Relaxed structures from a DFT study of an adlayer of atomic N on Si-terminated ZrSi2(021) (axes c < a < b)

They can include metastable forms and reference structures, such as a clean host or a free molecule. Learned potentials proposed many of the starting structures, and made any amorphous part.

A slab (N16Si36Zr18), relaxed in rev-vdW-DF2 with the first 30 atoms held:
70
Lattice="9.9472 0 0 -3.7619 9.2084 0 0 0 22.5" pbc="T T F"
Si 2.498 0.55 6
Si 4.559 3.619 6
Si 6.621 6.689 6
Si 7.399 1.712 6.352
Si -0.487 4.781 6.352
Si 1.575 7.851 6.352
Zr 9.669 0.187 7.045
Zr 1.783 3.256 7.045
Zr 3.845 6.326 7.045
Zr 4.782 1.242 7.301
Zr 6.844 4.311 7.301
Zr -1.041 7.381 7.301
Si -0.833 2.787 7.994
Si 1.229 5.856 7.994
Si 3.291 8.926 7.994
Si 2.007 0.879 8.345
Si 4.068 3.949 8.345
Si 6.13 7.018 8.345
Si 5.917 2.707 9.291
Si -1.969 5.777 9.291
Si 0.093 8.846 9.291
Si 8.756 0.8 9.642
Si 0.871 3.869 9.642
Si 2.932 6.939 9.642
Zr 3.141 2.345 10.335
Zr 5.202 5.414 10.335
Zr -2.683 8.484 10.335
Zr 6.14 0.33 10.591
Zr 8.202 3.4 10.591
Zr 0.316 6.469 10.591
Si 0.562 1.971 11.224
Si 2.556 4.914 11.174
Si 4.649 7.993 11.199
Si 5.455 2.955 11.641
Si -2.448 6.072 11.61
Si -0.331 9.165 11.573
Si 3.959 6.229 12.748
Si 0.426 0.262 12.906
Si 7.504 1.598 12.87
Si 1.837 3.413 12.934
Si -0.567 4.912 12.891
Si 1.469 7.941 12.903
N 6.162 0.375 13.372
Zr 6.786 4.27 13.548
Zr -1.273 7.544 13.48
N 8.908 0.775 13.739
N 2.659 6.888 13.707
Zr 4.223 1.266 13.902
N 3.131 3.017 13.974
N 0.606 4.083 14.01
N 4.861 5.345 14.01
N 1.785 0.395 14.053
Si 5.415 6.814 14.891
Si 4.038 4.069 15.008
N 7.076 6.597 14.952
Zr -0.534 2.35 15.149
Zr 3.523 8.783 15.101
N 5.37 2.986 15.211
Zr 1.712 5.842 15.305
Si -1.58 5.647 15.424
Si 1.938 0.888 15.68
N 7.977 4.023 15.762
Si 6.814 2.768 15.982
N -0.338 6.611 16.041
N 3.524 0.469 16.063
N 7.628 1.349 16.14
N 3.121 4.848 16.149
N 2.027 7.886 16.209
Si 0.399 8.148 16.185
N 0.795 1.739 16.449

A slab (N16Si36Zr18), relaxed in rev-vdW-DF2 with the first 30 atoms held:
70
Lattice="9.9472 0 0 -3.7619 9.2084 0 0 0 22.5" pbc="T T F"
Si 2.498 0.55 6
Si 4.559 3.619 6
Si 6.621 6.689 6
Si 7.399 1.712 6.352
Si -0.487 4.781 6.352
Si 1.575 7.851 6.352
Zr 9.669 0.187 7.045
Zr 1.783 3.256 7.045
Zr 3.845 6.326 7.045
Zr 4.782 1.242 7.301
Zr 6.844 4.311 7.301
Zr -1.041 7.381 7.301
Si -0.833 2.787 7.994
Si 1.229 5.856 7.994
Si 3.291 8.926 7.994
Si 2.007 0.879 8.345
Si 4.068 3.949 8.345
Si 6.13 7.018 8.345
Si 5.917 2.707 9.291
Si -1.969 5.777 9.291
Si 0.093 8.846 9.291
Si 8.756 0.8 9.642
Si 0.871 3.869 9.642
Si 2.932 6.939 9.642
Zr 3.141 2.345 10.335
Zr 5.202 5.414 10.335
Zr -2.683 8.484 10.335
Zr 6.14 0.33 10.591
Zr 8.202 3.4 10.591
Zr 0.316 6.469 10.591
Si 0.512 1.891 11.147
Si 4.696 7.993 11.163
Si 2.571 4.866 11.362
Si 5.417 3.014 11.601
Si -2.429 6.102 11.606
Si -0.356 9.166 11.602
Si -0.569 4.783 12.845
Si 7.415 1.608 12.906
Si 1.625 3.013 12.936
Si 4.33 6.265 12.87
Si 1.72 7.896 12.865
Si 6.171 9.046 12.889
N 6.086 0.374 13.098
Zr 6.787 4.25 13.431
Zr -0.941 7.423 13.464
Zr 4.384 1.521 13.734
N 3.036 7.049 13.734
N 8.763 0.8 13.754
N 2.306 1.75 13.84
N 0.529 3.892 13.984
N 5.374 5.817 14.319
N -2.839 8.39 14.28
Zr 1.653 5.766 14.877
Si 1.786 0.668 15.096
N 5.202 3.184 15.108
N 3.397 0.047 15.297
Zr -0.655 2.292 15.267
Si 4.441 4.701 15.323
Si 6.232 7.168 15.297
Zr 3.58 8.649 15.453
Si -1.913 5.743 15.581
N 7.784 4.082 15.743
N -0.382 6.448 15.684
Si 6.662 2.818 15.875
N 2.963 4.787 15.947
Si 0.361 7.948 16.019
N 0.765 1.394 16.173
N 7.416 1.42 16.225
N 1.941 7.625 16.23
N 5.07 7.758 16.289

A slab (N17Si36Zr18), relaxed in rev-vdW-DF2 with the first 30 atoms held:
71
Lattice="9.9472 0 0 -3.7619 9.2084 0 0 0 22.5" pbc="T T F"
Si 2.498 0.55 6
Si 4.559 3.619 6
Si 6.621 6.689 6
Si 7.399 1.712 6.352
Si -0.487 4.781 6.352
Si 1.575 7.851 6.352
Zr 9.669 0.187 7.045
Zr 1.783 3.256 7.045
Zr 3.845 6.326 7.045
Zr 4.782 1.242 7.301
Zr 6.844 4.311 7.301
Zr -1.041 7.381 7.301
Si -0.833 2.787 7.994
Si 1.229 5.856 7.994
Si 3.291 8.926 7.994
Si 2.007 0.879 8.345
Si 4.068 3.949 8.345
Si 6.13 7.018 8.345
Si 5.917 2.707 9.291
Si -1.969 5.777 9.291
Si 0.093 8.846 9.291
Si 8.756 0.8 9.642
Si 0.871 3.869 9.642
Si 2.932 6.939 9.642
Zr 3.141 2.345 10.335
Zr 5.202 5.414 10.335
Zr -2.683 8.484 10.335
Zr 6.14 0.33 10.591
Zr 8.202 3.4 10.591
Zr 0.316 6.469 10.591
Si 0.558 1.953 11.236
Si 2.551 4.89 11.245
Si 4.726 7.95 11.201
Si 3.404 0.011 11.603
Si 5.397 3.007 11.612
Si -2.426 6.1 11.635
N 6.176 0.294 12.85
Si 7.421 1.648 12.846
Si 3.959 6.079 12.806
Si 0.096 0.192 12.853
Si -0.603 4.892 12.897
Si 1.546 7.875 12.856
Si 1.828 3.296 12.973
Zr 6.687 4.225 13.481
Zr -1.147 7.724 13.572
N 8.681 0.78 13.759
N 2.814 6.996 13.751
Zr 4.724 1.35 13.858
N 1.386 0.194 13.954
N 0.608 4.082 13.968
N 2.943 2.633 14.182
N 4.706 5.159 14.174
N 7.031 6.37 14.579
Si 5.476 6.442 15.134
Si 2.064 1.239 15.159
Zr -0.606 2.339 15.207
Si 3.84 3.875 15.189
Si -1.585 5.545 15.201
Zr 1.685 5.876 15.27
Zr 3.601 8.714 15.375
N 3.489 0.349 15.514
N 5.247 2.924 15.459
N 7.908 4.027 15.809
N -0.434 6.632 15.798
Si 6.766 2.793 16.102
Si 0.316 8.137 16.102
N 0.948 1.86 16.201
N 2.858 4.694 16.221
N 4.915 7.539 16.17
N 7.607 1.396 16.277
N 1.918 7.833 16.276

A slab (N17Si36Zr18), relaxed in rev-vdW-DF2 with the first 30 atoms held:
71
Lattice="9.9472 0 0 -3.7619 9.2084 0 0 0 22.5" pbc="T T F"
Si 2.498 0.55 6
Si 4.559 3.619 6
Si 6.621 6.689 6
Si 7.399 1.712 6.352
Si -0.487 4.781 6.352
Si 1.575 7.851 6.352
Zr 9.669 0.187 7.045
Zr 1.783 3.256 7.045
Zr 3.845 6.326 7.045
Zr 4.782 1.242 7.301
Zr 6.844 4.311 7.301
Zr -1.041 7.381 7.301
Si -0.833 2.787 7.994
Si 1.229 5.856 7.994
Si 3.291 8.926 7.994
Si 2.007 0.879 8.345
Si 4.068 3.949 8.345
Si 6.13 7.018 8.345
Si 5.917 2.707 9.291
Si -1.969 5.777 9.291
Si 0.093 8.846 9.291
Si 8.756 0.8 9.642
Si 0.871 3.869 9.642
Si 2.932 6.939 9.642
Zr 3.141 2.345 10.335
Zr 5.202 5.414 10.335
Zr -2.683 8.484 10.335
Zr 6.14 0.33 10.591
Zr 8.202 3.4 10.591
Zr 0.316 6.469 10.591
Si 0.557 1.965 11.233
Si 2.55 4.908 11.202
Si 4.641 7.98 11.178
Si 5.437 2.96 11.624
Si -2.429 6.062 11.587
Si -0.326 9.176 11.563
Si 3.92 6.181 12.774
Si 0.408 0.256 12.923
Si 7.499 1.543 12.9
Si -0.552 4.874 12.868
Si 1.533 7.968 12.934
Si 1.823 3.378 12.953
N 6.123 0.395 13.285
Zr -1.197 7.533 13.422
Zr 6.776 4.25 13.505
N 8.877 0.716 13.762
N 2.742 6.968 13.777
Zr 4.237 1.236 13.917
N 3.113 2.969 13.977
N 0.597 4.057 14.013
N 1.758 0.324 14.068
N 4.824 5.317 14.06
N 7.116 6.429 14.623
Si 3.983 4.013 15.039
Si 5.534 6.566 15.079
Zr -0.566 2.324 15.189
N 5.354 2.973 15.225
Si -1.528 5.598 15.287
Zr 1.715 5.874 15.34
Zr 3.545 8.777 15.354
Si 1.922 0.886 15.673
N 7.962 4.035 15.733
Si 6.798 2.805 16.006
N -0.407 6.646 15.952
N 3.516 0.488 16.055
N 4.965 7.659 16.099
N 3.049 4.778 16.166
Si 0.348 8.153 16.189
N 7.644 1.43 16.255
N 1.953 7.831 16.313
N 0.818 1.779 16.442

A slab (N17Si36Zr18), relaxed in rev-vdW-DF2 with the first 30 atoms held:
71
Lattice="9.9472 0 0 -3.7619 9.2084 0 0 0 22.5" pbc="T T F"
Si 2.498 0.55 6
Si 4.559 3.619 6
Si 6.621 6.689 6
Si 7.399 1.712 6.352
Si -0.487 4.781 6.352
Si 1.575 7.851 6.352
Zr 9.669 0.187 7.045
Zr 1.783 3.256 7.045
Zr 3.845 6.326 7.045
Zr 4.782 1.242 7.301
Zr 6.844 4.311 7.301
Zr -1.041 7.381 7.301
Si -0.833 2.787 7.994
Si 1.229 5.856 7.994
Si 3.291 8.926 7.994
Si 2.007 0.879 8.345
Si 4.068 3.949 8.345
Si 6.13 7.018 8.345
Si 5.917 2.707 9.291
Si -1.969 5.777 9.291
Si 0.093 8.846 9.291
Si 8.756 0.8 9.642
Si 0.871 3.869 9.642
Si 2.932 6.939 9.642
Zr 3.141 2.345 10.335
Zr 5.202 5.414 10.335
Zr -2.683 8.484 10.335
Zr 6.14 0.33 10.591
Zr 8.202 3.4 10.591
Zr 0.316 6.469 10.591
Si 0.562 1.938 11.243
Si 2.509 4.88 11.239
Si 4.684 7.932 11.178
Si 5.437 2.986 11.599
Si -2.446 6.106 11.633
Si -0.376 9.19 11.622
Si 0.009 0.156 12.806
N 6.194 0.323 12.835
Si 7.391 1.709 12.851
Si -0.624 4.865 12.875
Si 1.655 7.872 12.864
Si 1.724 3.256 12.963
Si 4.449 6.624 13.264
Zr 6.597 4.279 13.611
Zr -1.033 7.538 13.558
N 8.69 0.917 13.741
N 4.575 4.96 13.714
Zr 4.683 1.294 13.832
N 2.876 7.078 13.854
N 0.522 4.022 13.992
N 2.84 2.473 14.095
N -2.643 9.008 14.154
N 7.068 6.348 14.676
Si 3.839 3.909 14.927
Si 6.127 7.721 14.866
Si 2.001 1.111 15.14
Zr 1.707 5.88 15.21
Zr -0.658 2.335 15.292
N 5.243 2.967 15.286
N 3.45 0.218 15.421
Si -1.63 5.567 15.408
Zr 3.618 8.709 15.482
N 7.865 4.017 15.853
N -0.38 6.578 15.863
Si 6.669 2.82 16.126
N 2.905 4.661 16.051
N 0.939 1.787 16.192
N 5.264 8.042 16.238
Si 0.348 8.094 16.179
N 7.501 1.429 16.313
N 1.939 7.776 16.397
